Relaxed point defects in Ga4SnC4 (P63mc)

Each is one defect in a periodic cell, named by the atoms that it adds and removes. Nearby atoms may have rearranged, and its site needn't be the most stable one. Unless it was free, the lattice is the bulk crystal's, which may come from another functional.

One C vacancy (C55Ga56Sn14, charge +2), loosely relaxed in r2SCAN:
125
Lattice="1.7089 8.8795 0 8.5443 2.9598 0 3.4177 0 -23.3886" pbc="T T T"
Ga 8.539 2.954 -23.382
Ga 6.834 5.914 -23.38
Ga 8.544 8.87 -23.383
Ga 11.961 8.875 -23.384
Ga 11.971 4.932 -21.397
Ga 6.841 1.959 -21.311
Ga 5.13 4.93 -21.317
Ga 8.553 4.926 -21.314
Ga 6.846 7.893 -21.312
Ga 10.272 7.894 -21.305
Ga 11.962 10.856 -21.315
C 6.838 5.919 -20.957
C 5.128 8.887 -20.951
C 5.127 2.956 -20.949
C 8.54 2.96 -20.948
C 10.262 5.917 -20.94
C 8.551 8.871 -20.943
C 11.97 8.887 -20.947
Sn 5.081 2.928 -18.773
Sn 8.503 2.962 -18.759
Sn 6.836 5.907 -18.775
Sn 10.314 5.895 -18.769
Sn 8.547 8.84 -18.753
Sn 5.103 8.926 -18.779
Sn 11.988 8.91 -18.756
C 6.778 7.902 -17.954
C 6.783 1.947 -17.941
C 5.12 4.886 -17.949
C 8.576 4.936 -17.949
C 10.307 7.883 -17.941
C 11.946 10.905 -17.94
Ga 6.838 1.962 -15.977
Ga 5.139 4.92 -15.986
Ga 8.556 4.935 -15.988
Ga 6.822 7.887 -15.991
Ga 10.268 7.903 -15.977
Ga 11.959 10.856 -15.974
Ga 3.423 1.978 -15.89
C 5.097 2.946 -15.021
C 8.53 2.963 -14.999
C 3.421 5.931 -14.998
C 6.831 5.919 -15.004
C 10.274 5.912 -15.027
C 5.124 8.915 -15.027
C 8.539 8.868 -15.002
Ga 6.888 3.969 -13.953
Ga 5.113 6.853 -13.953
Ga 8.49 6.95 -13.955
Ga 3.412 3.962 -13.944
Ga 10.244 3.951 -13.945
Ga 6.833 9.865 -13.946
Ga 10.248 9.87 -13.944
C 3.416 3.957 -11.983
C 6.834 3.956 -11.992
C 10.251 3.957 -11.984
C 5.125 6.918 -11.993
C 8.541 6.917 -11.993
C 6.836 9.875 -11.984
C 10.252 9.875 -11.978
Ga 5.131 2.966 -11.649
Ga 8.549 2.964 -11.637
Ga 3.421 5.928 -11.636
Ga 6.839 5.926 -11.638
Ga 10.255 5.928 -11.649
Ga 5.131 8.886 -11.647
Ga 8.55 8.887 -11.639
Ga 1.705 0.989 -9.568
Ga 3.413 3.947 -9.57
Ga 6.83 3.946 -9.566
Ga 5.12 6.91 -9.564
Ga 8.541 6.908 -9.563
Ga 6.831 9.868 -9.566
Ga 10.249 9.867 -9.571
C 5.128 2.957 -9.251
C 8.546 2.958 -9.251
C 6.836 5.917 -9.257
C 10.254 5.918 -9.251
C 5.128 8.878 -9.252
C 3.42 5.917 -9.25
C 8.546 8.877 -9.25
Sn 1.713 2.964 -7.034
Sn 5.13 2.964 -7.034
Sn 8.549 2.966 -7.034
Sn 3.421 5.924 -7.032
Sn 6.842 5.923 -7.034
Sn 5.132 8.885 -7.034
Sn 8.551 8.884 -7.033
C 1.711 0.993 -6.254
C 3.418 3.953 -6.254
C 6.835 3.953 -6.255
C 5.129 6.913 -6.256
C 8.546 6.913 -6.255
C 6.837 9.873 -6.255
C 10.255 9.875 -6.253
Ga 1.71 0.989 -4.303
Ga 3.413 3.95 -4.302
Ga 6.828 3.95 -4.303
Ga 5.13 6.908 -4.303
Ga 8.542 6.91 -4.303
Ga 6.835 9.866 -4.303
Ga 10.251 9.874 -4.301
C 1.711 2.96 -3.282
C 5.125 2.958 -3.281
C 8.547 2.96 -3.281
C 3.421 5.92 -3.28
C 6.838 5.918 -3.281
C 5.132 8.877 -3.282
C 8.545 8.882 -3.282
Ga 3.43 1.963 -2.285
Ga 1.717 4.938 -2.286
Ga 5.128 4.926 -2.285
Ga 8.557 4.928 -2.298
Ga 3.433 7.884 -2.286
Ga 6.848 7.892 -2.285
Ga 8.544 10.852 -2.284
C 3.422 1.961 -0.29
C 1.712 4.927 -0.292
C 5.129 4.924 -0.289
C 8.548 4.924 -0.301
C 3.423 7.883 -0.291
C 6.84 7.885 -0.288
C 8.545 10.845 -0.289
Ga 1.713 2.957 -0.047
Ga 6.83 5.917 -0.048
Ga 10.252 11.827 -0.044

One C vacancy (C55Ga56Sn14, charge -2), loosely relaxed in r2SCAN:
125
Lattice="1.7089 8.8795 0 8.5443 2.9598 0 3.4177 0 -23.3886" pbc="T T T"
Ga 6.826 5.908 -23.355
Ga 8.542 8.875 -23.354
Ga 11.947 8.88 -23.355
Ga 5.114 2.953 -23.333
Ga 8.539 2.961 -23.348
Ga 10.231 5.93 -23.313
Ga 5.122 8.879 -23.328
Ga 6.838 1.972 -21.257
Ga 5.116 4.927 -21.263
Ga 11.931 4.941 -21.302
Ga 6.84 7.884 -21.262
Ga 8.546 4.94 -21.241
Ga 10.249 7.899 -21.224
Ga 11.97 10.858 -21.25
C 5.118 2.961 -21.003
C 10.226 5.941 -21.02
C 5.125 8.879 -20.994
C 8.542 2.965 -20.937
C 6.821 5.913 -20.94
C 8.534 8.885 -20.926
C 11.955 8.889 -20.929
Sn 4.996 2.761 -18.769
Sn 8.578 2.966 -18.707
Sn 6.826 5.831 -18.723
Sn 10.412 5.909 -18.662
Sn 8.55 8.842 -18.693
Sn 12.012 8.924 -18.702
Sn 5.293 9.039 -18.738
C 6.85 1.968 -17.957
C 5.084 4.777 -17.954
C 12.088 10.965 -17.961
C 8.583 4.944 -17.948
C 6.848 7.789 -17.935
C 10.289 7.961 -17.935
Ga 3.398 1.947 -16.337
Ga 6.829 1.992 -15.99
Ga 5.13 4.874 -15.975
Ga 8.562 4.954 -15.978
Ga 6.823 7.853 -15.969
Ga 10.238 7.899 -15.974
Ga 12.041 10.87 -15.984
C 8.572 2.958 -14.988
C 3.423 5.921 -14.997
C 6.825 5.897 -14.969
C 8.537 8.893 -14.979
C 5.235 3.003 -14.888
C 10.131 5.996 -14.882
C 5.142 8.74 -14.877
Ga 3.402 3.888 -14.033
Ga 10.3 3.978 -14.024
Ga 6.778 9.895 -14.033
Ga 10.257 9.879 -14.006
Ga 6.859 3.955 -13.944
Ga 5.116 6.869 -13.933
Ga 8.526 6.931 -13.931
C 3.413 3.948 -12.021
C 10.258 3.96 -12.012
C 6.825 9.88 -12.015
C 10.252 9.877 -12.002
C 6.85 3.959 -11.946
C 5.117 6.895 -11.934
C 8.528 6.931 -11.933
Ga 5.131 2.967 -11.717
Ga 8.567 2.966 -11.698
Ga 3.407 5.908 -11.695
Ga 6.837 5.924 -11.655
Ga 10.252 5.929 -11.708
Ga 5.131 8.88 -11.714
Ga 8.537 8.908 -11.704
Ga 1.707 0.992 -9.612
Ga 3.411 3.944 -9.608
Ga 6.835 3.949 -9.625
Ga 5.116 6.902 -9.628
Ga 8.534 6.918 -9.628
Ga 6.824 9.871 -9.615
Ga 10.245 9.868 -9.609
C 5.127 2.96 -9.251
C 10.25 5.921 -9.251
C 8.549 2.958 -9.25
C 3.412 5.914 -9.248
C 6.835 5.919 -9.233
C 5.125 8.876 -9.25
C 8.54 8.886 -9.245
Sn 1.707 2.968 -7.051
Sn 8.547 2.969 -7.05
Sn 5.126 8.887 -7.05
Sn 5.126 2.966 -7.05
Sn 3.415 5.925 -7.049
Sn 6.837 5.927 -7.047
Sn 8.543 8.891 -7.048
C 1.705 0.999 -6.255
C 3.414 3.955 -6.256
C 6.832 3.955 -6.257
C 5.121 6.917 -6.258
C 8.541 6.919 -6.256
C 6.83 9.875 -6.254
C 10.25 9.879 -6.258
Ga 1.704 0.994 -4.301
Ga 6.823 3.95 -4.304
Ga 3.406 3.954 -4.302
Ga 5.113 6.915 -4.305
Ga 8.538 6.913 -4.303
Ga 6.829 9.875 -4.301
Ga 10.244 9.874 -4.305
C 1.709 2.967 -3.302
C 5.123 2.959 -3.308
C 8.54 2.961 -3.302
C 3.408 5.925 -3.305
C 6.827 5.923 -3.31
C 5.114 8.884 -3.306
C 8.544 8.885 -3.307
Ga 3.419 1.971 -2.271
Ga 1.709 4.935 -2.272
Ga 5.127 4.933 -2.278
Ga 8.54 4.933 -2.272
Ga 3.417 7.891 -2.269
Ga 6.836 7.891 -2.282
Ga 8.549 10.854 -2.27
C 3.416 1.967 -0.298
C 1.7 4.929 -0.3
C 5.118 4.925 -0.314
C 8.534 4.93 -0.315
C 3.419 7.882 -0.297
C 6.832 7.894 -0.318
C 8.542 10.848 -0.299

One C vacancy (C55Ga56Sn14, charge +1, atomic moments summing to 0.6 μB), loosely relaxed in r2SCAN:
125
Lattice="1.7089 8.8795 0 8.5443 2.9598 0 3.4177 0 -23.3886" pbc="T T T"
Ga 8.538 2.955 -23.381
Ga 6.833 5.915 -23.382
Ga 8.543 8.872 -23.383
Ga 11.96 8.877 -23.384
Ga 11.971 4.933 -21.398
Ga 6.841 1.961 -21.302
Ga 5.13 4.935 -21.311
Ga 8.548 4.926 -21.31
Ga 6.847 7.892 -21.306
Ga 10.268 7.899 -21.301
Ga 11.96 10.854 -21.309
C 5.13 2.962 -20.973
C 6.837 5.92 -20.952
C 10.253 5.923 -20.979
C 5.128 8.882 -20.974
C 8.54 2.961 -20.945
C 8.549 8.874 -20.94
C 11.968 8.887 -20.943
Sn 5.049 2.919 -18.784
Sn 6.839 5.909 -18.763
Sn 10.345 5.873 -18.794
Sn 5.102 8.961 -18.789
Sn 8.495 2.961 -18.748
Sn 8.55 8.837 -18.741
Sn 11.988 8.914 -18.745
C 6.768 7.912 -17.951
C 6.764 1.949 -17.944
C 5.118 4.878 -17.945
C 8.589 4.938 -17.949
C 10.312 7.865 -17.945
C 11.953 10.916 -17.941
Ga 3.429 1.967 -15.968
Ga 6.825 1.973 -15.972
Ga 5.14 4.914 -15.971
Ga 8.566 4.939 -15.977
Ga 6.814 7.885 -15.978
Ga 10.266 7.878 -15.972
Ga 11.975 10.856 -15.968
C 5.156 2.974 -14.951
C 8.54 2.961 -14.998
C 3.418 5.919 -14.999
C 6.834 5.918 -15.002
C 10.229 5.934 -14.964
C 5.125 8.847 -14.959
C 8.539 8.876 -15.002
Ga 3.416 3.939 -13.954
Ga 10.256 3.954 -13.953
Ga 6.822 9.871 -13.956
Ga 10.249 9.867 -13.962
Ga 6.861 3.955 -13.944
Ga 5.118 6.881 -13.943
Ga 8.517 6.93 -13.948
C 3.417 3.954 -11.983
C 6.841 3.959 -11.97
C 10.254 3.956 -11.982
C 5.124 6.91 -11.969
C 8.539 6.921 -11.973
C 6.835 9.876 -11.983
C 10.253 9.876 -11.987
Ga 5.134 2.967 -11.662
Ga 8.554 2.964 -11.652
Ga 3.418 5.922 -11.653
Ga 10.255 5.928 -11.662
Ga 5.132 8.884 -11.658
Ga 8.549 8.892 -11.654
Ga 6.84 5.926 -11.642
Ga 1.707 0.99 -9.578
Ga 3.414 3.946 -9.579
Ga 6.833 3.948 -9.584
Ga 5.12 6.908 -9.585
Ga 8.539 6.91 -9.582
Ga 6.831 9.869 -9.578
Ga 10.25 9.868 -9.578
C 5.129 2.958 -9.248
C 8.548 2.958 -9.248
C 3.419 5.916 -9.248
C 6.837 5.918 -9.246
C 10.254 5.919 -9.248
C 5.129 8.878 -9.248
C 8.547 8.88 -9.247
Sn 1.713 2.965 -7.039
Sn 5.13 2.964 -7.039
Sn 8.549 2.967 -7.039
Sn 3.421 5.924 -7.038
Sn 6.841 5.924 -7.04
Sn 5.131 8.885 -7.04
Sn 8.55 8.886 -7.039
C 1.71 0.995 -6.253
C 3.418 3.954 -6.254
C 6.835 3.954 -6.255
C 5.128 6.914 -6.255
C 8.545 6.915 -6.254
C 6.836 9.873 -6.254
C 10.255 9.876 -6.254
Ga 1.71 0.99 -4.304
Ga 6.828 3.949 -4.305
Ga 3.412 3.95 -4.304
Ga 5.128 6.91 -4.306
Ga 8.543 6.911 -4.305
Ga 6.835 9.868 -4.306
Ga 10.25 9.874 -4.305
C 1.711 2.961 -3.284
C 5.125 2.958 -3.284
C 8.546 2.96 -3.284
C 3.419 5.92 -3.284
C 6.836 5.919 -3.285
C 5.131 8.878 -3.285
C 8.546 8.883 -3.285
Ga 3.429 1.965 -2.284
Ga 1.717 4.938 -2.285
Ga 5.129 4.927 -2.285
Ga 8.555 4.929 -2.294
Ga 3.43 7.886 -2.286
Ga 6.846 7.892 -2.285
Ga 8.545 10.852 -2.284
C 3.421 1.962 -0.293
C 1.711 4.929 -0.296
C 5.127 4.924 -0.296
C 8.548 4.925 -0.307
C 3.422 7.883 -0.295
C 6.839 7.888 -0.295
C 8.543 10.845 -0.293
Ga 1.713 2.959 -0.022
Ga 6.827 5.919 -0.02
Ga 10.251 11.828 -0.022

One C vacancy (C55Ga56Sn14, charge -1, atomic moments summing to 0.6 μB), loosely relaxed in r2SCAN:
125
Lattice="1.7089 8.8795 0 8.5443 2.9598 0 3.4177 0 -23.3886" pbc="T T T"
Ga 5.126 2.956 -23.357
Ga 8.542 2.955 -23.365
Ga 6.831 5.911 -23.372
Ga 10.24 5.923 -23.352
Ga 5.127 8.871 -23.355
Ga 8.545 8.873 -23.372
Ga 11.957 8.878 -23.371
Ga 11.956 4.937 -21.351
Ga 6.846 1.965 -21.276
Ga 5.127 4.931 -21.282
Ga 8.548 4.931 -21.271
Ga 6.849 7.885 -21.285
Ga 10.262 7.899 -21.26
Ga 11.97 10.853 -21.271
C 5.132 2.963 -21.008
C 10.24 5.931 -21
C 5.131 8.875 -21.008
C 8.546 2.961 -20.939
C 6.832 5.916 -20.943
C 8.544 8.878 -20.931
C 11.965 8.885 -20.934
Sn 5.016 2.804 -18.787
Sn 5.221 9.036 -18.78
Sn 8.545 2.961 -18.721
Sn 6.826 5.861 -18.736
Sn 10.374 5.89 -18.731
Sn 8.556 8.83 -18.711
Sn 12.011 8.92 -18.717
C 5.097 4.802 -17.952
C 12.045 10.953 -17.961
C 6.819 1.95 -17.95
C 8.584 4.94 -17.945
C 6.808 7.844 -17.94
C 10.308 7.913 -17.935
Ga 3.369 1.964 -16.178
Ga 6.818 1.987 -15.978
Ga 5.131 4.887 -15.97
Ga 8.559 4.952 -15.97
Ga 6.818 7.867 -15.965
Ga 10.247 7.887 -15.965
Ga 12.026 10.87 -15.982
C 8.562 2.961 -14.994
C 3.422 5.924 -15.003
C 6.825 5.907 -14.981
C 8.537 8.889 -14.99
C 5.222 3.003 -14.892
C 10.143 5.987 -14.888
C 5.133 8.767 -14.891
Ga 3.407 3.907 -14.005
Ga 10.276 3.965 -13.994
Ga 6.788 9.892 -14.008
Ga 10.252 9.88 -13.995
Ga 6.85 3.955 -13.934
Ga 5.114 6.882 -13.93
Ga 8.527 6.928 -13.923
C 3.412 3.951 -12.008
C 10.254 3.959 -11.997
C 6.824 9.88 -12.005
C 10.249 9.878 -12
C 6.845 3.961 -11.945
C 5.116 6.9 -11.939
C 8.528 6.93 -11.934
Ga 5.129 2.969 -11.694
Ga 8.559 2.965 -11.68
Ga 3.406 5.913 -11.68
Ga 10.25 5.93 -11.688
Ga 5.129 8.882 -11.691
Ga 8.538 8.906 -11.686
Ga 6.835 5.927 -11.643
Ga 1.705 0.992 -9.602
Ga 3.411 3.945 -9.598
Ga 6.833 3.95 -9.613
Ga 5.115 6.904 -9.616
Ga 8.533 6.917 -9.616
Ga 6.824 9.871 -9.604
Ga 10.244 9.868 -9.596
C 5.126 2.96 -9.248
C 8.547 2.959 -9.247
C 3.412 5.915 -9.247
C 6.833 5.92 -9.233
C 10.25 5.921 -9.249
C 5.124 8.877 -9.248
C 8.54 8.885 -9.244
Sn 1.708 2.968 -7.048
Sn 5.127 2.966 -7.047
Sn 8.548 2.969 -7.047
Sn 3.416 5.924 -7.047
Sn 6.838 5.927 -7.046
Sn 5.128 8.887 -7.048
Sn 8.545 8.889 -7.045
C 1.707 0.998 -6.255
C 3.415 3.955 -6.256
C 6.833 3.955 -6.256
C 5.122 6.916 -6.257
C 8.542 6.918 -6.255
C 6.832 9.875 -6.254
C 10.251 9.878 -6.256
Ga 1.707 0.993 -4.304
Ga 6.825 3.949 -4.306
Ga 3.41 3.953 -4.305
Ga 5.119 6.914 -4.307
Ga 8.541 6.912 -4.305
Ga 6.832 9.871 -4.303
Ga 10.247 9.874 -4.305
C 1.712 2.964 -3.294
C 5.125 2.96 -3.299
C 8.543 2.961 -3.294
C 3.415 5.922 -3.297
C 6.831 5.921 -3.298
C 5.123 8.881 -3.298
C 8.546 8.882 -3.298
Ga 3.424 1.969 -2.277
Ga 1.714 4.935 -2.278
Ga 5.131 4.931 -2.28
Ga 8.548 4.931 -2.278
Ga 3.424 7.889 -2.278
Ga 6.842 7.889 -2.283
Ga 8.55 10.854 -2.277
C 3.422 1.964 -0.3
C 1.708 4.929 -0.301
C 5.124 4.923 -0.305
C 8.543 4.927 -0.312
C 3.425 7.881 -0.301
C 6.839 7.89 -0.308
C 8.545 10.845 -0.3

One Ga vacancy (C56Ga55Sn14, charge -3), relaxed in r2SCAN:
125
Lattice="1.7089 8.8795 0 8.5443 2.9598 0 3.4177 0 -23.3886" pbc="T T T"
Ga 3.414 0.002 -23.307
Ga 5.115 2.953 -23.307
Ga 8.539 2.954 -23.338
Ga 6.832 5.915 -23.341
Ga 10.254 5.911 -23.307
Ga 8.542 8.875 -23.341
Ga 11.957 8.875 -23.34
Ga 6.839 1.976 -21.241
Ga 5.132 4.932 -21.249
Ga 8.549 4.933 -21.246
Ga 11.967 4.933 -21.192
Ga 6.84 7.893 -21.248
Ga 10.255 7.89 -21.243
Ga 11.97 10.85 -21.244
C 5.133 2.968 -20.968
C 10.243 5.926 -20.969
C 5.127 8.873 -20.968
C 8.546 2.962 -20.935
C 6.834 5.924 -20.938
C 8.542 8.884 -20.934
C 11.96 8.88 -20.936
Sn 5.082 2.938 -18.667
Sn 8.542 2.961 -18.692
Sn 6.835 5.916 -18.7
Sn 10.291 5.888 -18.67
Sn 5.125 8.921 -18.671
Sn 8.538 8.871 -18.691
Sn 11.963 8.872 -18.694
C 3.419 1.966 -17.916
C 6.836 1.97 -17.948
C 5.135 4.93 -17.932
C 8.542 4.932 -17.932
C 6.832 7.881 -17.93
C 10.252 7.882 -17.947
C 11.967 10.844 -17.947
Ga 6.805 2.003 -15.975
Ga 5.134 4.892 -15.957
Ga 8.583 4.951 -15.957
Ga 10.237 7.842 -15.974
Ga 6.803 7.898 -15.952
Ga 12.031 10.86 -15.975
C 8.563 2.957 -14.992
C 3.412 5.91 -15.002
C 6.831 5.917 -14.967
C 8.551 8.899 -15.008
C 5.296 3.06 -14.861
C 10.08 6.011 -14.866
C 5.125 8.678 -14.857
Ga 4.988 1.076 -14.138
Ga 3.408 3.804 -14.136
Ga 10.386 4.018 -14.131
Ga 10.251 9.874 -14.038
Ga 6.88 3.961 -13.941
Ga 5.108 6.856 -13.938
Ga 8.506 6.935 -13.943
C 3.416 3.937 -12.076
C 10.271 3.963 -12.069
C 6.82 9.885 -12.076
C 10.254 9.876 -12.018
C 6.864 3.96 -11.929
C 5.115 6.887 -11.927
C 8.527 6.938 -11.932
Ga 5.136 2.968 -11.783
Ga 8.59 2.969 -11.769
Ga 3.404 5.889 -11.762
Ga 10.254 5.928 -11.779
Ga 5.134 8.878 -11.78
Ga 8.527 8.919 -11.769
Ga 6.84 5.926 -11.664
Ga 6.845 3.941 -9.655
Ga 5.111 6.899 -9.653
Ga 8.541 6.922 -9.653
Ga 1.713 0.992 -9.643
Ga 3.416 3.938 -9.641
Ga 6.823 9.87 -9.643
Ga 10.249 9.868 -9.643
C 5.132 2.957 -9.256
C 8.559 2.955 -9.251
C 3.412 5.907 -9.252
C 10.255 5.919 -9.257
C 5.128 8.874 -9.255
C 8.543 8.889 -9.252
C 6.838 5.917 -9.238
Sn 1.712 2.964 -7.065
Sn 5.13 2.963 -7.064
Sn 8.554 2.965 -7.063
Sn 3.418 5.919 -7.064
Sn 6.84 5.924 -7.064
Sn 5.131 8.885 -7.064
Sn 8.547 8.89 -7.063
C 1.711 0.996 -6.253
C 3.419 3.952 -6.256
C 6.837 3.952 -6.259
C 5.124 6.913 -6.26
C 8.545 6.917 -6.258
C 6.835 9.873 -6.252
C 10.254 9.875 -6.256
Ga 1.708 0.993 -4.305
Ga 6.828 3.947 -4.308
Ga 3.415 3.953 -4.307
Ga 5.119 6.913 -4.31
Ga 8.543 6.912 -4.307
Ga 6.832 9.869 -4.302
Ga 10.25 9.872 -4.307
C 1.714 2.965 -3.299
C 5.129 2.96 -3.297
C 8.544 2.957 -3.299
C 3.417 5.921 -3.296
C 6.831 5.922 -3.302
C 5.126 8.88 -3.297
C 8.546 8.88 -3.296
Ga 3.422 1.972 -2.269
Ga 1.715 4.93 -2.269
Ga 5.135 4.932 -2.27
Ga 8.552 4.93 -2.271
Ga 3.42 7.892 -2.269
Ga 6.84 7.884 -2.27
Ga 8.554 10.852 -2.267
C 3.417 1.966 -0.297
C 1.709 4.926 -0.297
C 5.127 4.924 -0.299
C 8.545 4.925 -0.31
C 3.42 7.885 -0.298
C 6.837 7.884 -0.299
C 8.545 10.845 -0.296

One Sn vacancy (C56Ga56Sn13, charge -4), loosely relaxed in r2SCAN:
125
Lattice="1.7089 8.8795 0 8.5443 2.9598 0 3.4177 0 -23.3886" pbc="T T T"
Ga 5.088 2.935 -23.3
Ga 8.578 2.932 -23.299
Ga 10.292 5.896 -23.305
Ga 6.838 5.957 -23.298
Ga 8.504 8.849 -23.298
Ga 5.125 8.877 -23.27
Ga 11.958 8.917 -23.307
Ga 6.847 1.971 -21.22
Ga 5.131 4.928 -21.224
Ga 8.554 4.935 -21.223
Ga 10.263 7.893 -21.204
C 5.13 8.881 -21.233
Ga 11.969 4.847 -21.013
Ga 6.769 7.934 -21.003
Ga 12.045 10.888 -21.023
C 5.121 2.954 -20.923
C 8.559 2.957 -20.927
C 6.836 5.927 -20.929
C 10.265 5.919 -20.92
C 8.54 8.876 -20.924
C 11.966 8.891 -20.915
Sn 5.088 2.917 -18.673
Sn 8.607 2.941 -18.675
Sn 10.282 5.878 -18.668
Sn 6.826 5.959 -18.682
Sn 8.503 8.869 -18.669
Sn 11.991 8.917 -18.662
C 3.413 1.86 -18.021
C 6.756 7.935 -18.041
C 12.059 10.887 -18.003
C 6.846 1.983 -17.936
C 5.153 4.911 -17.927
C 8.536 4.919 -17.932
C 10.263 7.888 -17.948
Ga 6.736 7.929 -16.15
Ga 3.411 1.899 -16.131
Ga 12.005 10.874 -16.118
Ga 6.861 1.979 -15.996
Ga 5.137 4.905 -15.989
Ga 8.525 4.943 -15.992
Ga 10.26 7.888 -16.004
C 5.164 2.959 -14.933
C 8.534 2.984 -14.937
C 3.431 5.879 -14.94
C 6.819 5.902 -14.943
C 10.217 5.931 -14.947
C 5.123 8.875 -14.947
C 8.578 8.914 -14.94
Ga 3.41 3.912 -14.014
Ga 6.832 3.944 -13.958
Ga 10.245 3.958 -14.022
Ga 5.117 6.905 -14.018
Ga 8.5 6.947 -14.024
Ga 6.833 9.87 -14.021
Ga 10.278 9.878 -14.01
C 3.414 3.948 -11.996
C 10.251 3.96 -12.007
C 5.122 6.916 -12.004
C 8.534 6.925 -12.003
C 6.834 9.876 -12.005
C 10.259 9.88 -11.993
C 6.834 3.958 -11.949
Ga 5.127 2.962 -11.696
Ga 8.555 2.967 -11.708
Ga 3.423 5.919 -11.72
Ga 6.837 5.934 -11.707
Ga 10.246 5.931 -11.728
Ga 5.129 8.888 -11.724
Ga 8.551 8.895 -11.726
Ga 1.702 0.992 -9.624
Ga 3.409 3.945 -9.631
Ga 6.832 3.951 -9.634
Ga 5.119 6.91 -9.629
Ga 8.536 6.914 -9.632
Ga 6.831 9.867 -9.626
Ga 10.25 9.873 -9.628
C 5.127 2.958 -9.263
C 3.418 5.918 -9.268
C 6.834 5.923 -9.258
C 10.249 5.92 -9.267
C 5.126 8.88 -9.265
C 8.546 8.882 -9.262
C 8.546 2.961 -9.249
Sn 1.708 2.967 -7.06
Sn 5.127 2.964 -7.06
Sn 3.42 5.924 -7.061
Sn 6.836 5.928 -7.054
Sn 5.13 8.889 -7.055
Sn 8.548 8.885 -7.054
Sn 8.547 2.968 -7.042
C 1.712 1 -6.27
C 3.415 3.955 -6.287
C 6.828 3.958 -6.273
C 5.121 6.918 -6.272
C 8.542 6.913 -6.27
C 6.838 9.876 -6.272
C 10.253 9.871 -6.272
Ga 1.717 0.999 -4.302
Ga 3.413 3.952 -4.317
Ga 6.816 3.955 -4.305
Ga 5.141 6.898 -4.302
Ga 8.544 6.934 -4.299
Ga 6.813 9.86 -4.301
Ga 10.252 9.858 -4.304
C 8.544 2.96 -3.38
C 1.737 2.976 -3.343
C 5.106 2.975 -3.347
C 3.415 5.896 -3.344
C 6.812 5.932 -3.344
C 5.152 8.897 -3.349
C 8.55 8.856 -3.344
Ga 8.554 4.931 -2.31
Ga 3.422 7.883 -2.306
Ga 8.55 10.853 -2.307
Ga 3.427 1.977 -2.234
Ga 1.727 4.927 -2.234
Ga 5.126 4.925 -2.238
Ga 6.841 7.889 -2.236
C 8.55 4.926 -0.393
C 3.42 7.883 -0.389
C 8.546 10.845 -0.39
C 3.419 1.963 -0.266
C 1.715 4.927 -0.264
C 5.133 4.922 -0.27
C 6.839 7.885 -0.269

One Sn vacancy (C56Ga56Sn13, charge -3, atomic moments summing to 0.6 μB), loosely relaxed in r2SCAN:
125
Lattice="1.7089 8.8795 0 8.5443 2.9598 0 3.4177 0 -23.3886" pbc="T T T"
Ga 5.087 2.936 -23.319
Ga 8.568 2.937 -23.327
Ga 10.289 5.9 -23.327
Ga 6.836 5.956 -23.315
Ga 8.502 8.85 -23.319
Ga 5.127 8.875 -23.276
Ga 11.957 8.911 -23.336
Ga 5.13 4.92 -21.255
Ga 8.551 4.944 -21.255
Ga 6.838 1.967 -21.25
Ga 10.252 7.895 -21.238
C 5.116 8.878 -21.238
Ga 11.959 4.851 -21.063
Ga 12.021 10.882 -21.107
Ga 6.761 7.932 -21.039
C 5.114 2.948 -20.92
C 8.548 2.963 -20.935
C 6.828 5.925 -20.931
C 10.261 5.923 -20.917
C 8.53 8.876 -20.926
C 11.962 8.889 -20.929
Sn 5.071 2.876 -18.683
Sn 8.6 2.974 -18.717
Sn 10.295 5.903 -18.676
Sn 6.825 5.958 -18.692
Sn 8.486 8.875 -18.685
Sn 12.024 8.897 -18.713
C 3.383 1.856 -17.979
C 6.75 7.922 -18.011
C 10.271 7.943 -17.959
C 6.866 1.987 -17.945
C 5.153 4.885 -17.944
C 8.547 4.937 -17.94
C 11.946 10.823 -17.903
Ga 3.403 1.913 -16.091
Ga 6.758 7.92 -16.124
Ga 6.867 1.977 -15.999
Ga 5.139 4.901 -16
Ga 8.536 4.942 -15.996
Ga 10.265 7.91 -16.01
Ga 12.029 10.879 -15.997
C 3.432 5.908 -14.951
C 10.236 5.934 -14.957
C 5.158 2.957 -14.948
C 8.548 2.977 -14.945
C 6.822 5.893 -14.947
C 5.129 8.876 -14.933
C 8.578 8.911 -14.949
Ga 3.412 3.92 -14.006
Ga 6.83 3.948 -13.957
Ga 10.243 3.97 -13.987
Ga 5.133 6.897 -13.985
Ga 8.51 6.937 -14.014
Ga 6.841 9.87 -14.007
Ga 10.262 9.873 -13.982
C 3.418 3.952 -12.001
C 6.839 3.956 -11.96
C 10.255 3.962 -11.989
C 5.128 6.916 -11.986
C 8.539 6.924 -12.004
C 6.838 9.875 -12.002
C 10.261 9.879 -11.981
Ga 5.129 2.963 -11.686
Ga 8.555 2.968 -11.683
Ga 3.427 5.921 -11.693
Ga 6.844 5.93 -11.687
Ga 10.251 5.935 -11.703
Ga 5.134 8.888 -11.698
Ga 8.553 8.891 -11.698
Ga 1.707 0.992 -9.618
Ga 3.413 3.946 -9.622
Ga 6.836 3.949 -9.627
Ga 5.124 6.91 -9.62
Ga 8.54 6.913 -9.621
Ga 6.834 9.867 -9.621
Ga 10.254 9.871 -9.62
C 5.131 2.958 -9.27
C 8.55 2.96 -9.254
C 3.422 5.917 -9.268
C 6.838 5.92 -9.261
C 10.253 5.921 -9.267
C 5.13 8.88 -9.262
C 8.549 8.88 -9.263
Sn 1.712 2.968 -7.059
Sn 5.131 2.966 -7.063
Sn 3.424 5.925 -7.061
Sn 6.836 5.929 -7.056
Sn 5.133 8.887 -7.054
Sn 8.548 8.884 -7.056
Sn 8.55 2.966 -7.047
C 1.714 1 -6.269
C 3.42 3.955 -6.285
C 6.833 3.958 -6.273
C 5.123 6.918 -6.268
C 8.543 6.912 -6.267
C 6.84 9.879 -6.269
C 10.255 9.87 -6.273
Ga 1.717 0.999 -4.303
Ga 3.414 3.95 -4.318
Ga 6.819 3.956 -4.307
Ga 5.145 6.899 -4.3
Ga 8.545 6.936 -4.299
Ga 6.812 9.863 -4.301
Ga 10.251 9.859 -4.307
C 8.542 2.96 -3.376
C 1.736 2.973 -3.339
C 5.108 2.978 -3.339
C 3.413 5.896 -3.341
C 6.814 5.933 -3.339
C 5.153 8.898 -3.341
C 8.549 8.858 -3.339
Ga 8.555 4.927 -2.309
Ga 3.417 7.88 -2.311
Ga 8.554 10.858 -2.306
Ga 3.425 1.977 -2.244
Ga 1.729 4.925 -2.245
Ga 5.126 4.928 -2.247
Ga 6.84 7.89 -2.245
C 8.546 4.927 -0.387
C 3.419 7.881 -0.392
C 8.54 10.845 -0.383
C 3.414 1.963 -0.27
C 1.714 4.927 -0.27
C 5.133 4.924 -0.274
C 6.836 7.887 -0.273
